Relaxed surfaces of Sb2Sn2Na2BrRb2Cl (R3m)

Miller indices refer to the conventional cell with roughly a = 4.3 Å, c = 59.4 Å. A slab's termination, or an adsorbate's site, needn't be the most stable one. Unless it was free, the lattice is the bulk crystal's, which may come from another functional.

A (0001) slab (2 Br, 2 Cl, 4 Na, 4 Rb, 4 Sb and 4 Sn atoms), relaxed in r2SCAN+rVV10 with the first 10 atoms held:
20
Lattice="4.3364 0 0 0 7.5108 0 0 0 36.0681" pbc="T T F"
Sb 0 0 14.07
Sb 2.168 3.755 14.07
Sn 0 2.504 15.514
Sn 2.168 6.259 15.514
Na 2.168 1.252 17.861
Na 0 5.007 17.861
Br 0 0 19.418
Br 2.168 3.755 19.418
Rb 0 2.504 21.694
Rb 2.168 6.259 21.694
Na 0 0.055 8.39
Cl 2.168 6.367 9.26
Cl 0 2.389 9.431
Rb 0 4.934 11.307
Rb 2.168 1.287 11.474
Sb 2.168 1.232 24.305
Sb 0 5.052 24.434
Sn 0 0.049 25.841
Sn 2.168 3.726 25.763
Na 0 2.554 27.662

A (11-20) slab (5 Br, 5 Cl, 10 Na, 10 Rb, 10 Sb and 10 Sn atoms), relaxed in r2SCAN+rVV10 with the first 10 atoms held:
50
Lattice="7.5108 0 0 2.5036 20.1681 0 0 0 24.5727" pbc="T T F"
Sb 7.511 0.021 12.286
Sn 2.504 1.464 12.286
Na 5.007 3.811 12.286
Br 7.511 5.369 12.286
Rb 2.504 7.644 12.286
Sb 5.007 10.278 12.286
Sn 7.511 11.72 12.286
Na 2.504 14.069 12.286
Cl 5.007 15.461 12.286
Rb 7.511 17.555 12.286
Rb 2.516 7.933 7.465
Sn 7.59 10.952 7.529
Sn 2.643 0.879 7.555
Rb 7.506 17.857 7.571
Sb 7.412 0.829 7.699
Sb 4.856 11.006 7.698
Br 7.607 5.576 7.874
Na 5.523 3.69 8.076
Cl 5.192 15.672 8.157
Na 3.106 14.031 8.278
Br 3.758 5.379 9.837
Rb 6.166 7.789 9.889
Cl 8.806 15.529 9.893
Rb 3.669 17.798 9.912
Na 1.211 3.915 9.975
Sb 3.764 0.115 10.085
Sb 8.741 10.342 10.09
Na 6.304 14.148 10.123
Sn 6.275 1.506 10.225
Sn 3.747 11.732 10.222
Sn 6.275 1.506 14.348
Sn 3.747 11.732 14.35
Sb 3.764 0.115 14.488
Sb 8.741 10.342 14.483
Na 6.304 14.148 14.45
Na 1.211 3.915 14.598
Br 3.758 5.379 14.736
Rb 6.166 7.789 14.684
Cl 8.806 15.529 14.68
Rb 3.669 17.798 14.661
Na 3.106 14.031 16.294
Cl 5.192 15.672 16.416
Na 5.523 3.69 16.497
Br 7.607 5.576 16.699
Sb 7.412 0.829 16.873
Sb 4.856 11.006 16.874
Sn 2.643 0.879 17.018
Sn 7.59 10.952 17.044
Rb 7.506 17.857 17.002
Rb 2.516 7.933 17.107

A (0001) slab (1 Br, 1 Cl, 2 Na, 2 Rb, 2 Sb and 2 Sn atoms), relaxed in r2SCAN+rVV10 with the first 4 atoms held:
10
Lattice="4.3364 0 0 -2.1682 3.7554 0 0 0 33.7197" pbc="T T F"
Sb 0 0 14.07
Sn 0 2.504 15.514
Na 2.168 1.252 17.861
Br 0 0 19.418
Na 0 0 7.953
Cl 0 2.504 9.27
Rb 2.168 1.252 11.485
Rb 0 2.504 21.758
Sb 2.168 1.252 24.331
Sn 0 0 25.744

A (10-14) slab (3 Br, 3 Cl, 6 Na, 6 Rb, 6 Sb and 6 Sn atoms), relaxed in r2SCAN+rVV10 with the first 10 atoms held:
30
Lattice="4.3364 0 0 0 20.7804 0 0 0 26.2266" pbc="T T F"
Na 2.168 1.588 11.636
Na 2.168 12.146 11.595
Br 0 3.401 12.476
Cl 0 13.799 12.474
Rb 2.168 5.911 13.143
Rb 2.168 16.133 13.185
Sb 0 8.768 13.723
Sb 0 18.991 13.765
Sn 2.168 10.47 14.59
Sn 2.168 20.693 14.632
Na 0 0.53 8.469
Na 0 11.323 8.594
Br 2.168 2.445 8.688
Cl 2.168 12.993 8.867
Rb 0 5.069 9.306
Rb 0 15.479 9.431
Sb 2.168 8.058 9.807
Sb 2.168 18.449 9.799
Sn 0 9.512 10.973
Sn 0 19.842 11.061
Na 0 13.247 15.062
Na 0 2.742 15.179
Cl 2.168 14.701 15.95
Br 2.168 4.351 16.104
Rb 0 6.624 17.076
Rb 0 16.701 17.111
Sn 0 0.568 17.383
Sb 2.168 9.399 17.42
Sn 0 11.22 17.381
Sb 2.168 19.526 17.425

A (1 0 -1 10) slab (4 Br, 4 Cl, 8 Na, 8 Rb, 8 Sb and 8 Sn atoms), relaxed in r2SCAN+rVV10 with the first 20 atoms held:
40
Lattice="4.3364 0 0 0 23.7372 0 0 0 25.9338" pbc="T T F"
Sb 2.168 4.111 11.141
Sb 0 15.833 11.232
Na 2.168 8.653 11.269
Sn 0 5.997 11.444
Na 0 20.374 11.36
Rb 0 1.214 11.466
Sn 2.168 17.72 11.534
Cl 0 10.496 11.598
Rb 2.168 12.935 11.557
Br 2.168 22.357 11.602
Sb 0 6.092 14.331
Sb 2.168 17.814 14.423
Na 0 10.633 14.459
Sn 2.168 7.978 14.634
Na 2.168 22.355 14.551
Rb 2.168 3.194 14.657
Rb 0 14.916 14.748
Sn 0 19.7 14.725
Br 0 0.601 14.793
Cl 2.168 12.476 14.789
Sb 0 2.01 7.859
Sb 2.168 13.738 7.933
Rb 2.168 22.783 8.022
Rb 0 10.815 8.141
Sn 2.168 3.791 8.215
Na 0 6.593 8.309
Sn 0 15.506 8.311
Na 2.168 18.217 8.319
Br 0 20.187 8.378
Cl 2.168 8.396 8.461
Sn 0 9.612 17.48
Na 2.168 12.4 17.498
Na 0 0.419 17.63
Sb 2.168 7.81 17.619
Sn 2.168 21.329 17.578
Sb 0 19.521 17.71
Cl 0 14.161 17.906
Br 2.168 2.349 18.029
Rb 0 4.951 18.054
Rb 2.168 16.621 18.09

A (10-17) slab (3 Br, 3 Cl, 6 Na, 6 Rb, 6 Sb and 6 Sn atoms), relaxed in r2SCAN+rVV10 with the first 12 atoms held:
30
Lattice="4.3364 0 0 -2.1682 21.9895 0 0 0 26.0203" pbc="T T F"
Sn 0 20.838 11.182
Na 0 1.5 11.394
Br 2.168 3.428 11.922
Rb 0 6.013 12.163
Sb 2.168 8.928 12.262
Sn 0 10.75 12.835
Na 2.168 13.402 13.047
Cl 0 15.178 13.641
Rb 2.168 17.598 13.954
Sb 0 20.512 14.053
Sn 0 0.345 14.626
Na 2.168 2.997 14.839
Br 0 1.76 8.319
Na 0 21.834 8.379
Rb 2.168 4.429 8.483
Sb 0 7.396 8.742
Sn 2.168 9.132 9.319
Na 0 11.953 9.827
Sb 2.168 19.225 10.245
Cl 2.168 13.715 10.254
Rb 0 16.226 10.318
Br 0 4.85 15.414
Rb 2.168 7.378 15.817
Sb 0 10.264 15.814
Sn 2.168 12.063 15.954
Na 0 14.897 16.344
Cl 2.168 16.607 17.005
Sb 0 0.24 17.513
Rb 0 19.088 17.484
Sn 2.168 1.027 19.125

A (10-17) slab (3 Br, 3 Cl, 6 Na, 6 Rb, 6 Sb and 6 Sn atoms), relaxed in r2SCAN+rVV10 with the first 12 atoms held:
30
Lattice="4.3364 0 0 -2.1682 21.9895 0 0 0 26.0203" pbc="T T F"
Sn 0 20.838 11.182
Na 0 1.5 11.394
Br 2.168 3.428 11.922
Rb 0 6.013 12.163
Sb 2.168 8.928 12.262
Sn 0 10.75 12.835
Na 2.168 13.402 13.047
Cl 0 15.178 13.641
Rb 2.168 17.598 13.954
Sb 0 20.512 14.053
Sn 0 0.345 14.626
Na 2.168 2.997 14.839
Br 0 1.81 8.338
Na 0 21.883 8.384
Rb 2.168 4.488 8.512
Sb 0 7.479 8.798
Sn 2.168 9.256 9.317
Na 0 11.986 9.834
Sb 2.168 19.245 10.213
Cl 2.168 13.76 10.264
Rb 0 16.233 10.316
Br 0 4.839 15.415
Rb 2.168 7.363 15.829
Sb 0 10.255 15.798
Sn 2.168 12.062 15.963
Na 0 14.885 16.342
Cl 2.168 16.607 17
Sb 0 0.244 17.512
Rb 0 19.072 17.494
Sn 2.168 0.958 19.153

A (11-26) slab (5 Br, 5 Cl, 10 Na, 10 Rb, 10 Sb and 10 Sn atoms), relaxed in r2SCAN+rVV10 with the first 18 atoms held:
50
Lattice="7.5108 0 0 2.5036 20.6291 0 0 0 26.0414" pbc="T T F"
Sb 1.252 8.681 11.429
Sb 2.504 18.827 11.393
Sn 3.755 10.091 11.732
Sn 5.007 20.238 11.696
Na 5.007 1.903 12.189
Na 6.259 12.387 12.226
Br 7.511 3.426 12.517
Cl 8.763 13.748 12.518
Rb 2.504 5.65 12.995
Rb 3.755 15.796 12.959
Sb 5.007 8.225 13.549
Sb 6.259 18.371 13.512
Sn 8.763 19.782 13.816
Sn 7.511 9.635 13.852
Na 1.252 1.448 14.309
Na 2.504 11.931 14.346
Br 3.755 2.97 14.637
Cl 5.007 13.292 14.638
Br 7.587 4.403 8.274
Na 5.369 2.631 8.425
Rb 2.461 6.926 8.432
Cl 8.819 14.634 8.538
Rb 3.608 16.968 8.48
Na 6.645 13.044 8.566
Sb 6.289 20.371 9.143
Sb 5.016 10.149 9.167
Sn 7.774 10.14 9.221
Sn 9.046 20.411 9.26
Na 1.363 2.431 10.049
Br 3.744 4.143 10.196
Na 2.628 12.877 10.203
Cl 5.015 14.422 10.24
Rb 6.192 6.393 10.649
Rb 7.371 16.64 10.598
Rb 7.48 15.368 15.029
Rb 6.249 5.164 15.127
Sb 2.547 17.911 15.646
Sb 1.285 7.769 15.688
Sn 3.842 9.186 16.099
Sn 5.096 19.333 16.07
Na 6.489 11.818 16.263
Na 5.227 1.348 16.353
Cl 8.86 12.982 16.546
Br 7.688 2.63 16.736
Sn 6.773 8.953 17.45
Sn 8.035 19.073 17.412
Sb 4.838 7.026 17.806
Sb 6.087 17.162 17.763
Rb 2.939 15.267 18.046
Rb 1.631 5.248 18.215

A (11-23) slab (5 Br, 5 Cl, 10 Na, 10 Rb, 10 Sb and 10 Sn atoms), relaxed in r2SCAN+rVV10 with the first 19 atoms held:
50
Lattice="7.5108 0 0 -1.2518 20.2843 0 0 0 26.4278" pbc="T T F"
Br 0 4.411 11.332
Rb 2.504 6.673 11.575
Sb 5.007 9.292 11.856
Sn 0 10.726 12.01
Na 2.504 13.061 12.262
Cl 5.007 14.445 12.41
Rb 0 16.528 12.634
Sb 2.504 19.146 12.916
Sn 6.259 0.297 13.07
Na 1.252 2.631 13.321
Br 3.755 4.179 13.487
Rb 6.259 6.442 13.731
Sb 1.252 9.06 14.012
Sn 3.755 10.494 14.166
Na 6.259 12.829 14.417
Cl 1.252 14.213 14.566
Rb 3.755 16.296 14.79
Sb 6.259 18.915 15.071
Sn 2.504 0.065 15.226
Rb -0.065 17.255 8.024
Sn 6.366 0.086 8.218
Sb 3.624 0.023 8.401
Cl 5.127 14.857 8.408
Na 2.923 13.319 8.554
Rb 6.349 7.233 9.126
Br 3.913 4.829 9.194
Na 1.784 2.967 9.263
Sn 4 10.433 9.473
Sb 1.251 10.509 9.45
Na 6.447 13.3 10.204
Cl 1.319 14.835 10.159
Rb 3.708 17.037 10.285
Sb 6.263 19.532 10.71
Sn 2.556 0.538 10.996
Na 5 2.898 11.121
Na 4.914 2.375 15.58
Br -0.092 3.827 15.868
Rb 2.466 6.12 16.018
Sb 5.048 8.79 16.188
Na 2.85 12.837 16.241
Sn 0.044 10.332 16.393
Cl 5.152 14.15 16.502
Rb -0.016 16.137 17.384
Na 1.545 1.972 17.462
Sb 2.354 19.165 17.56
Sn 5.081 19.1 17.688
Sn 3.058 10.181 17.775
Br 3.737 3.628 17.882
Sb 1.044 8.425 18.347
Rb 5.957 5.999 18.501
